Relaxed structures: NiCuIn4

The outermost plane of In on both faces of a (101) film of NiCuIn4 was replaced by Al, Sn or Au. The film has 12 atoms in its cell. They relaxed, at the in-plane lattice that an earlier step gave it.

A (101) film of NiCuIn4, about 7 Å thick ({111} on the underlying cubic axes), relaxed in PBEsol:
12
Lattice="7.5891 0 0 0 4.3641 0 0 0 18.4009" pbc="T T F"
In 7.507 0 6.479
In 3.938 2.182 6.52
Cu 1.287 2.182 7.298
Ni 5.086 0 7.472
In 2.579 0 8.273
In 6.336 2.182 8.367
In 1.313 2.182 10.034
In 5.069 0 10.128
Ni 2.563 0 10.929
Cu 6.362 2.182 11.102
In 0.141 0 11.922
In 3.711 2.182 11.881

A (101) film of NiCuIn4, about 7 Å thick ({111} on the underlying cubic axes), with Al for the outermost In, relaxed in PBEsol:
12
Lattice="7.5891 0 0 0 4.3641 0 0 0 18.4435" pbc="T T F"
Al 6.915 0 7.101
Cu 0.779 2.182 7.183
In 2.193 0 7.324
Al 3.658 2.182 7.774
Ni 4.731 0 8.232
In 6.215 2.182 8.649
In 1.434 2.182 9.795
Ni 2.918 0 10.211
Al 3.991 2.182 10.67
In 5.455 0 11.12
Al 0.734 0 11.343
Cu 6.87 2.182 11.26

A (101) film of NiCuIn4, about 7 Å thick ({111} on the underlying cubic axes), with Sn for the outermost In, relaxed in PBEsol:
12
Lattice="7.5891 0 0 0 4.3641 0 0 0 18.4435" pbc="T T F"
Sn 7.524 0 6.559
Sn 3.923 2.182 6.599
Cu 1.296 2.182 7.316
Ni 5.101 0 7.433
In 2.589 0 8.318
In 6.355 2.182 8.366
In 5.06 0 10.125
In 1.294 2.182 10.078
Ni 2.548 0 11.01
Cu 6.353 2.182 11.128
Sn 3.725 2.182 11.845
Sn 0.125 0 11.884

A (101) film of NiCuIn4, about 7 Å thick ({111} on the underlying cubic axes), with Au for the outermost In, relaxed in PBEsol:
12
Lattice="7.5891 0 0 0 4.3641 0 0 0 18.4435" pbc="T T F"
Au 3.831 2.182 7.103
Au 0.031 0 7.285
Cu 1.301 2.182 7.432
Ni 5.089 0 7.62
In 2.6 0 8.215
In 6.311 2.182 8.217
In 5.048 0 10.229
In 1.338 2.182 10.226
Ni 2.559 0 10.824
Cu 6.348 2.182 11.011
Au 0.028 0 11.159
Au 3.817 2.182 11.34
